Relaxed crystal structures

TmCu3Ni4O12 (Im-3), relaxed in r2SCAN:
{"group": "Im-3", "cell": {"a": 7.134}, "sites": [["Tm", "2a", 0, 0, 0], ["Cu", "6b", 0, 0.5, 0.5], ["Ni", "8c", 0.25, 0.25, 0.25], ["O", "24g", 0, 0.1708, 0.3037]]}
